Relaxed point defects in SnFeIn2O6 (Ibca)

Each is one defect in a periodic cell, named by the atoms that it adds and removes. Nearby atoms may have rearranged, and its site needn't be the most stable one. Unless it was free, the lattice is the bulk crystal's, which may come from another functional.

One interstitial O atom (Fe4In8O25Sn4), relaxed in r2SCAN+U with the lattice free:
41
Lattice="5.0181 5.054 -5.0079 5.0946 4.9722 5.0023 4.9706 -4.925 -4.9258" pbc="T T T"
Sn 7.588 2.534 -7.464
O 11.111 1.408 -6.758
O 8.518 1.182 -6.134
O 6.253 3.33 -6.125
O 11.67 3.914 -6.115
In 10.052 2.607 -5.293
In 7.483 -0.251 -4.959
In 7.541 4.733 -5.009
In 4.991 2.496 -4.672
O 3.882 -3.37 -3.789
O 11.241 1.689 -3.811
O 8.801 3.427 -3.778
O 6.103 -1.425 -3.738
O 6.576 1.255 -3.748
O 13.537 3.879 -3.712
O 6.15 3.969 -3.528
O 3.879 1.098 -3.356
O 11.304 6.209 -3.389
O 8.843 -1.041 -3.34
Fe 5.363 0.045 -2.46
Fe 9.791 5.061 -2.522
Sn 7.408 2.673 -2.337
Fe 4.88 4.82 -2.276
O 3.929 -1.088 -1.584
O 8.795 1.215 -1.57
O 11.278 3.931 -1.601
O 1.56 1.16 -1.195
O 6.069 1.375 -1.202
O 3.73 3.298 -1.173
O 8.661 3.879 -1.151
O 8.84 6.649 -1.181
O 6.105 3.943 -1.036
In 10.085 2.543 -0.326
In 7.496 5.257 -0.06
In 7.617 0.329 0.065
In 5.143 2.589 0.338
O 3.48 1.21 1.125
O 6.797 3.873 1.421
Sn 2.566 2.503 2.447
Fe 5.379 4.963 2.52
Sn 7.582 7.449 2.466
